Relaxed structures: C2/m Ni3Sn4(100) on P63mc GaN(10-10)

4 cells of Ni3Sn4(100) on 5 of GaN(10-10), with [001] along [0001]; the film is strained by −0.3% and −1.6% in the plane and +0.9% along its normal. The learned potential PET-MAD placed the film on the substrate, for up to three pairs of terminations. DFT then relaxed up to 6 Å on each side of the interface, with the rest of the substrate held and the rest of the film rigid, and the same atoms of each slab alone.

The strained slab of C2/m Ni3Sn4(100) alone (24 Ni and 32 Sn atoms), relaxed in r2SCAN+rVV10:
56
Lattice="0 5.1828 0 -15.9118 0 0 0 0 24" pbc="T T F"
Ni -13.127 4.958 6.686
Ni -9.141 4.959 6.686
Ni -5.17 4.959 6.686
Ni -1.19 4.959 6.685
Sn -7.155 3.648 7.29
Sn -15.114 3.651 7.29
Sn -11.134 3.659 7.29
Sn -3.18 3.655 7.29
Sn -13.123 1.529 8.37
Sn -9.146 1.529 8.371
Sn -5.167 1.528 8.372
Sn -1.19 1.529 8.371
Ni -13.123 4.136 9.108
Ni -9.146 4.136 9.109
Ni -5.168 4.136 9.11
Ni -1.19 4.136 9.109
Ni -15.112 2.624 9.743
Ni -11.135 2.624 9.742
Ni -7.156 2.624 9.743
Ni -3.178 2.623 9.742
Sn -15.112 0.085 10.306
Sn -11.135 0.085 10.307
Sn -7.157 0.085 10.306
Sn -3.178 0.085 10.307
Sn -13.123 2.963 11.474
Sn -9.145 2.963 11.475
Sn -5.167 2.963 11.475
Sn -1.189 2.963 11.475
Ni -15.111 1.572 12.321
Ni -11.133 1.572 12.321
Ni -7.155 1.572 12.321
Ni -3.177 1.572 12.321
Sn -13.122 0.204 13.209
Sn -9.144 0.204 13.209
Sn -5.166 0.204 13.209
Sn -1.188 0.204 13.209
Sn -15.113 3.034 14.375
Sn -11.134 3.034 14.375
Sn -7.157 3.034 14.375
Sn -3.179 3.034 14.375
Ni -15.111 0.484 14.845
Ni -11.133 0.484 14.845
Ni -7.155 0.484 14.845
Ni -3.177 0.484 14.845
Ni -13.124 4.151 15.573
Ni -9.146 4.151 15.573
Ni -5.168 4.151 15.573
Ni -1.19 4.151 15.573
Sn -13.125 1.619 16.374
Sn -9.147 1.619 16.374
Sn -5.169 1.619 16.374
Sn -1.191 1.619 16.374
Sn -15.112 4.583 17.316
Sn -11.134 4.583 17.316
Sn -7.156 4.583 17.316
Sn -3.178 4.583 17.316

The interface (70 Ga, 70 N, 24 Ni and 32 Sn atoms), relaxed in r2SCAN+rVV10:
196
Lattice="0 5.1828 0 -15.9118 0 0 0 0 43.2" pbc="T T F"
N -12.729 3.224 6.667
N -9.547 3.224 6.667
N -6.364 3.224 6.667
N -3.182 3.224 6.667
N 0 3.224 6.667
Ga -12.731 5.015 6.931
Ga -9.548 5.015 6.931
Ga -6.366 5.015 6.931
Ga -3.183 5.015 6.931
Ga -0.001 5.015 6.931
N -14.321 0.658 7.545
N -11.139 0.658 7.545
N -7.957 0.658 7.545
N -4.774 0.658 7.545
N -1.592 0.658 7.545
Ga -14.319 2.605 7.471
Ga -11.137 2.605 7.471
Ga -7.954 2.605 7.471
Ga -4.772 2.605 7.471
Ga -1.59 2.605 7.471
N -14.32 3.223 9.392
N -11.137 3.223 9.392
N -7.955 3.223 9.392
N -4.773 3.223 9.392
N -1.59 3.223 9.392
Ga -14.322 5.163 9.446
Ga -11.139 5.163 9.446
Ga -7.957 5.163 9.446
Ga -4.774 5.163 9.446
Ga -1.592 5.163 9.446
N -12.731 0.646 10.309
N -9.549 0.646 10.309
N -6.367 0.646 10.309
N -3.184 0.646 10.309
N -0.002 0.646 10.309
Ga -12.728 2.606 10.299
Ga -9.546 2.606 10.299
Ga -6.364 2.606 10.299
Ga -3.181 2.606 10.299
Ga 0.001 2.606 10.299
Ga -12.729 0 12.148
Ga -9.547 0 12.148
Ga -6.365 0 12.148
Ga -3.182 0 12.148
Ga 0 0 12.148
N -12.729 3.23 12.148
N -9.547 3.23 12.148
N -6.365 3.23 12.148
N -3.182 3.23 12.148
N 0 3.23 12.148
N -14.321 0.639 13.067
N -11.138 0.639 13.067
N -7.956 0.639 13.067
N -4.774 0.639 13.067
N -1.591 0.639 13.067
Ga -14.321 2.591 13.067
Ga -11.138 2.591 13.067
Ga -7.956 2.591 13.067
Ga -4.774 2.591 13.067
Ga -1.591 2.591 13.067
Ga -14.321 0 14.904
Ga -11.138 0 14.904
Ga -7.956 0 14.904
Ga -4.774 0 14.904
Ga -1.591 0 14.904
N -14.321 3.23 14.904
N -11.138 3.23 14.904
N -7.956 3.23 14.904
N -4.774 3.23 14.904
N -1.591 3.23 14.904
N -12.729 0.639 15.823
N -9.547 0.639 15.823
N -6.365 0.639 15.823
N -3.182 0.639 15.823
N 0 0.639 15.823
Ga -12.729 2.591 15.823
Ga -9.547 2.591 15.823
Ga -6.365 2.591 15.823
Ga -3.182 2.591 15.823
Ga 0 2.591 15.823
Ga -12.729 0 17.66
Ga -9.547 0 17.66
Ga -6.365 0 17.66
Ga -3.182 0 17.66
Ga 0 0 17.66
N -12.729 3.23 17.66
N -9.547 3.23 17.66
N -6.365 3.23 17.66
N -3.182 3.23 17.66
N 0 3.23 17.66
N -14.321 0.639 18.579
N -11.138 0.639 18.579
N -7.956 0.639 18.579
N -4.774 0.639 18.579
N -1.591 0.639 18.579
Ga -14.321 2.591 18.579
Ga -11.138 2.591 18.579
Ga -7.956 2.591 18.579
Ga -4.774 2.591 18.579
Ga -1.591 2.591 18.579
Ga -7.961 0.001 20.421
Ga -4.773 0 20.429
Ga -1.585 0.001 20.421
N -14.334 3.238 20.404
N -11.125 3.238 20.404
N -7.961 3.227 20.44
N -4.773 3.223 20.449
N -1.585 3.227 20.44
Ga -14.339 5.179 20.373
Ga -11.12 5.179 20.373
N -12.729 0.67 21.181
N -15.892 0.643 21.317
N -9.566 0.643 21.317
N -6.375 0.633 21.342
N -3.172 0.633 21.342
Ga -12.729 2.599 21.277
Ga -15.898 2.591 21.36
Ga -9.561 2.59 21.36
Ga -6.373 2.586 21.378
Ga -3.174 2.586 21.378
Ga -12.729 0.033 22.953
Ga -15.8 0.006 23.148
Ga -9.658 0.006 23.148
N -12.729 3.288 23.083
N -15.84 3.245 23.216
N -9.618 3.245 23.216
N -6.399 3.224 23.249
N -3.147 3.223 23.249
Ga -6.412 5.168 23.179
Ga -3.134 5.168 23.179
N -14.2 0.682 24.015
N -11.258 0.682 24.015
N -8.04 0.662 23.996
N -4.773 0.653 23.98
N -1.506 0.662 23.996
Ga -14.228 2.614 24.146
Ga -11.23 2.614 24.146
Ga -8.024 2.617 24.187
Ga -4.773 2.612 24.188
Ga -1.522 2.617 24.187
Sn -12.728 0.246 25.762
Sn -8.598 0.194 26.013
Sn -0.947 0.194 26.013
Sn -4.772 0.19 26.052
Ni -12.728 2.892 26.304
Ni -8.711 2.865 26.529
Ni -0.833 2.865 26.529
Ni -4.772 2.873 26.609
Ni -14.734 4.305 27.229
Ni -10.722 4.305 27.229
Ni -6.727 4.334 27.392
Ni -2.817 4.334 27.392
Sn -14.698 1.728 27.582
Sn -10.757 1.729 27.582
Sn -6.75 1.756 27.73
Sn -2.794 1.756 27.73
Sn -12.728 4.038 28.889
Sn -8.774 4.036 29
Sn -0.769 4.036 29
Sn -4.772 4.053 29.076
Ni -14.693 0.274 29.726
Ni -10.762 0.274 29.726
Ni -6.778 0.282 29.805
Ni -2.765 0.282 29.805
Sn -8.769 1.65 30.638
Sn -0.775 1.65 30.638
Sn -12.728 1.669 30.613
Sn -4.772 1.649 30.661
Sn -14.718 3.946 31.8
Sn -10.74 3.946 31.8
Sn -6.762 3.946 31.8
Sn -2.784 3.946 31.8
Ni -14.716 1.356 32.323
Ni -10.738 1.356 32.323
Ni -6.76 1.356 32.323
Ni -2.782 1.356 32.323
Ni -12.728 2.829 33.107
Ni -8.75 2.829 33.107
Ni -4.772 2.829 33.107
Ni -0.794 2.829 33.107
Sn -12.728 0.245 33.658
Sn -8.75 0.245 33.658
Sn -4.772 0.245 33.658
Sn -0.794 0.245 33.658
Sn -14.716 2.435 34.879
Sn -10.738 2.435 34.879
Sn -6.76 2.435 34.879
Sn -2.782 2.435 34.879
Ni -12.728 3.906 35.551
Ni -8.751 3.906 35.551
Ni -4.772 3.906 35.551
Ni -0.795 3.906 35.551
Sn -14.717 5.127 36.497
Sn -10.739 5.127 36.497
Sn -6.761 5.127 36.497
Sn -2.783 5.127 36.497

The strained slab of C2/m Ni3Sn4(100) alone (24 Ni and 32 Sn atoms), relaxed in r2SCAN+rVV10:
56
Lattice="0 5.1828 0 -15.9118 0 0 0 0 24" pbc="T T F"
Sn -12.727 0.211 6.776
Sn -8.749 0.211 6.777
Sn -4.771 0.211 6.776
Sn -0.793 0.211 6.777
Ni -12.727 2.879 7.454
Ni -8.749 2.879 7.454
Ni -4.771 2.879 7.454
Ni -0.793 2.879 7.454
Ni -14.716 4.36 8.15
Ni -10.738 4.36 8.15
Ni -6.76 4.36 8.15
Ni -2.782 4.36 8.15
Sn -14.716 1.754 8.484
Sn -10.738 1.754 8.484
Sn -6.76 1.754 8.484
Sn -2.782 1.754 8.484
Sn -12.727 4.105 9.806
Sn -8.749 4.105 9.806
Sn -4.771 4.105 9.805
Sn -0.793 4.105 9.806
Ni -14.716 0.325 10.606
Ni -10.738 0.325 10.606
Ni -6.76 0.325 10.606
Ni -2.782 0.325 10.606
Sn -12.727 1.718 11.461
Sn -8.75 1.718 11.461
Sn -4.772 1.718 11.461
Sn -0.794 1.718 11.461
Sn -14.718 3.999 12.634
Sn -10.74 3.999 12.634
Sn -6.762 3.999 12.634
Sn -2.784 3.999 12.634
Ni -14.716 1.409 13.157
Ni -10.738 1.409 13.157
Ni -6.76 1.409 13.157
Ni -2.782 1.409 13.157
Ni -12.728 2.882 13.941
Ni -8.75 2.882 13.941
Ni -4.772 2.882 13.941
Ni -0.794 2.882 13.941
Sn -12.728 0.298 14.492
Sn -8.75 0.298 14.492
Sn -4.772 0.298 14.492
Sn -0.794 0.298 14.492
Sn -14.716 2.488 15.713
Sn -10.738 2.488 15.713
Sn -6.76 2.488 15.713
Sn -2.782 2.488 15.713
Ni -12.728 3.959 16.385
Ni -8.751 3.959 16.385
Ni -4.772 3.959 16.385
Ni -0.795 3.959 16.385
Sn -14.717 5.18 17.331
Sn -10.739 5.18 17.331
Sn -6.761 5.18 17.331
Sn -2.783 5.18 17.331

The interface (70 Ga, 70 N, 24 Ni and 32 Sn atoms), relaxed in r2SCAN+rVV10:
196
Lattice="0 5.1828 0 -15.9118 0 0 0 0 43.2" pbc="T T F"
N -12.729 3.224 6.709
N -9.547 3.224 6.709
N -6.364 3.224 6.709
N -3.182 3.224 6.709
N 0 3.224 6.709
Ga -12.731 5.015 6.973
Ga -9.548 5.015 6.973
Ga -6.366 5.015 6.973
Ga -3.183 5.015 6.973
Ga -0.001 5.015 6.973
Ga -14.319 2.605 7.513
Ga -11.137 2.605 7.513
Ga -7.954 2.605 7.513
Ga -4.772 2.605 7.513
Ga -1.59 2.605 7.513
N -14.321 0.658 7.588
N -11.139 0.658 7.588
N -7.957 0.658 7.588
N -4.774 0.658 7.588
N -1.592 0.658 7.588
N -14.32 3.223 9.434
N -11.137 3.223 9.434
N -7.955 3.223 9.434
N -4.773 3.223 9.434
N -1.59 3.223 9.434
Ga -14.322 5.163 9.488
Ga -11.139 5.163 9.488
Ga -7.957 5.163 9.488
Ga -4.774 5.163 9.488
Ga -1.592 5.163 9.488
Ga -12.728 2.606 10.342
Ga -9.546 2.606 10.342
Ga -6.364 2.606 10.342
Ga -3.181 2.606 10.342
Ga 0.001 2.606 10.342
N -12.731 0.646 10.351
N -9.549 0.646 10.351
N -6.367 0.646 10.351
N -3.184 0.646 10.351
N -0.002 0.646 10.351
Ga -12.729 0 12.19
Ga -9.547 0 12.19
Ga -6.365 0 12.19
Ga -3.182 0 12.19
Ga 0 0 12.19
N -12.729 3.23 12.19
N -9.547 3.23 12.19
N -6.365 3.23 12.19
N -3.182 3.23 12.19
N 0 3.23 12.19
N -14.321 0.639 13.109
N -11.138 0.639 13.109
N -7.956 0.639 13.109
N -4.774 0.639 13.109
N -1.591 0.639 13.109
Ga -14.321 2.591 13.109
Ga -11.138 2.591 13.109
Ga -7.956 2.591 13.109
Ga -4.774 2.591 13.109
Ga -1.591 2.591 13.109
Ga -14.321 0 14.946
Ga -11.138 0 14.946
Ga -7.956 0 14.946
Ga -4.774 0 14.946
Ga -1.591 0 14.946
N -14.321 3.23 14.946
N -11.138 3.23 14.946
N -7.956 3.23 14.946
N -4.774 3.23 14.946
N -1.591 3.23 14.946
N -12.729 0.639 15.865
N -9.547 0.639 15.865
N -6.365 0.639 15.865
N -3.182 0.639 15.865
N 0 0.639 15.865
Ga -12.729 2.591 15.865
Ga -9.547 2.591 15.865
Ga -6.365 2.591 15.865
Ga -3.182 2.591 15.865
Ga 0 2.591 15.865
Ga -12.729 0 17.702
Ga -9.547 0 17.702
Ga -6.365 0 17.702
Ga -3.182 0 17.702
Ga 0 0 17.702
N -12.729 3.23 17.702
N -9.547 3.23 17.702
N -6.365 3.23 17.702
N -3.182 3.23 17.702
N 0 3.23 17.702
N -14.321 0.639 18.621
N -11.138 0.639 18.621
N -7.956 0.639 18.621
N -4.774 0.639 18.621
N -1.591 0.639 18.621
Ga -14.321 2.591 18.621
Ga -11.138 2.591 18.621
Ga -7.956 2.591 18.621
Ga -4.774 2.591 18.621
Ga -1.591 2.591 18.621
Ga -7.968 5.179 20.425
Ga -4.76 5.179 20.425
N -14.319 3.219 20.456
N -11.128 3.224 20.463
N -7.963 3.234 20.468
N -4.764 3.234 20.468
N -1.599 3.223 20.462
Ga -14.319 5.171 20.46
Ga -11.122 5.176 20.459
Ga -1.605 5.176 20.459
N -6.364 0.673 21.245
N -12.719 0.622 21.377
N -9.531 0.638 21.371
N -3.197 0.637 21.373
N -0.008 0.622 21.376
Ga -12.72 2.573 21.354
Ga -9.542 2.59 21.416
Ga -6.364 2.612 21.4
Ga -3.186 2.589 21.415
Ga -0.007 2.573 21.352
Ga -6.365 0.045 23.02
Ga -9.428 0.007 23.205
Ga -3.296 0.005 23.207
N -15.901 3.204 23.193
N -12.738 3.204 23.196
N -6.362 3.274 23.239
Ga -12.672 5.156 23.208
Ga -0.051 5.156 23.207
N -9.572 3.228 23.268
N -3.154 3.226 23.266
N -14.318 0.611 24.083
N -11.062 0.632 24.102
N -1.662 0.631 24.101
N -7.836 0.685 24.089
N -4.89 0.683 24.09
Ga -14.321 2.539 24.095
Ga -11.19 2.576 24.227
Ga -1.536 2.574 24.222
Ga -7.963 2.628 24.286
Ga -4.76 2.628 24.285
Sn -6.346 5.019 25.761
Sn -14.308 4.791 25.993
Sn -10.482 4.846 25.967
Sn -2.222 4.843 25.969
Ni -12.326 3.321 26.618
Ni -0.373 3.319 26.614
Ni -8.329 3.504 26.614
Ni -4.371 3.499 26.615
Sn -6.351 2.141 27.429
Sn -10.283 2.047 27.517
Sn -2.412 2.044 27.52
Sn -14.305 1.962 27.583
Sn -12.286 4.882 28.686
Sn -0.41 4.88 28.685
Sn -8.297 4.961 28.673
Sn -4.402 4.96 28.672
Ni -12.307 2.303 29.172
Ni -0.389 2.302 29.173
Ni -8.32 2.356 29.155
Ni -4.378 2.355 29.154
Ni -14.304 0.811 30.04
Ni -10.31 0.855 30.041
Ni -6.348 0.887 30.047
Ni -2.386 0.853 30.04
Sn -14.304 3.413 30.54
Sn -10.305 3.439 30.524
Sn -2.392 3.438 30.524
Sn -6.348 3.456 30.522
Sn -12.315 1.17 31.716
Sn -8.337 1.17 31.716
Sn -4.359 1.17 31.716
Sn -0.381 1.17 31.716
Ni -14.304 4.957 32.537
Ni -10.326 4.957 32.537
Ni -6.348 4.957 32.537
Ni -2.37 4.957 32.537
Sn -12.315 3.571 33.389
Sn -8.337 3.571 33.389
Sn -4.359 3.571 33.389
Sn -0.381 3.571 33.389
Sn -14.305 1.16 34.695
Sn -10.327 1.16 34.695
Sn -6.349 1.16 34.695
Sn -2.372 1.16 34.695
Ni -14.306 3.786 35.017
Ni -10.328 3.786 35.017
Ni -6.35 3.786 35.017
Ni -2.372 3.786 35.017
Ni -12.315 2.311 35.707
Ni -8.337 2.311 35.707
Ni -4.359 2.311 35.707
Ni -0.381 2.311 35.707
Sn -12.318 4.822 36.502
Sn -8.34 4.822 36.502
Sn -4.362 4.822 36.502
Sn -0.384 4.822 36.502

The strained slab of C2/m Ni3Sn4(100) alone (24 Ni and 32 Sn atoms), relaxed in r2SCAN+rVV10:
56
Lattice="0 5.1828 0 -15.9118 0 0 0 0 24" pbc="T T F"
Sn -14.298 4.605 6.665
Sn -10.32 4.606 6.665
Sn -6.342 4.605 6.665
Sn -2.364 4.605 6.665
Ni -12.309 3.38 7.608
Ni -8.331 3.38 7.608
Ni -4.353 3.38 7.608
Ni -0.375 3.38 7.608
Sn -14.298 1.868 8.3
Sn -10.32 1.867 8.3
Sn -6.342 1.868 8.3
Sn -2.364 1.868 8.299
Sn -12.309 4.885 9.534
Sn -8.331 4.885 9.534
Sn -4.353 4.885 9.534
Sn -0.375 4.885 9.534
Ni -12.309 2.274 10.008
Ni -8.331 2.274 10.008
Ni -4.353 2.274 10.008
Ni -0.375 2.274 10.008
Ni -14.298 0.822 10.875
Ni -10.32 0.822 10.875
Ni -6.342 0.822 10.875
Ni -2.364 0.822 10.875
Sn -14.298 3.395 11.35
Sn -10.32 3.395 11.35
Sn -6.342 3.395 11.35
Sn -2.364 3.395 11.35
Sn -12.309 1.133 12.549
Sn -8.331 1.133 12.549
Sn -4.353 1.133 12.549
Sn -0.375 1.133 12.549
Ni -14.297 4.92 13.369
Ni -10.32 4.92 13.369
Ni -6.342 4.92 13.369
Ni -2.364 4.92 13.369
Sn -12.309 3.533 14.221
Sn -8.331 3.533 14.221
Sn -4.353 3.533 14.221
Sn -0.375 3.533 14.221
Sn -14.299 1.123 15.528
Sn -10.321 1.123 15.528
Sn -6.343 1.123 15.528
Sn -2.365 1.123 15.528
Ni -14.3 3.749 15.85
Ni -10.322 3.749 15.85
Ni -6.344 3.749 15.85
Ni -2.366 3.749 15.85
Ni -12.309 2.274 16.54
Ni -8.331 2.274 16.54
Ni -4.353 2.274 16.54
Ni -0.375 2.274 16.54
Sn -12.311 4.785 17.335
Sn -8.333 4.785 17.335
Sn -4.355 4.785 17.335
Sn -0.377 4.785 17.335
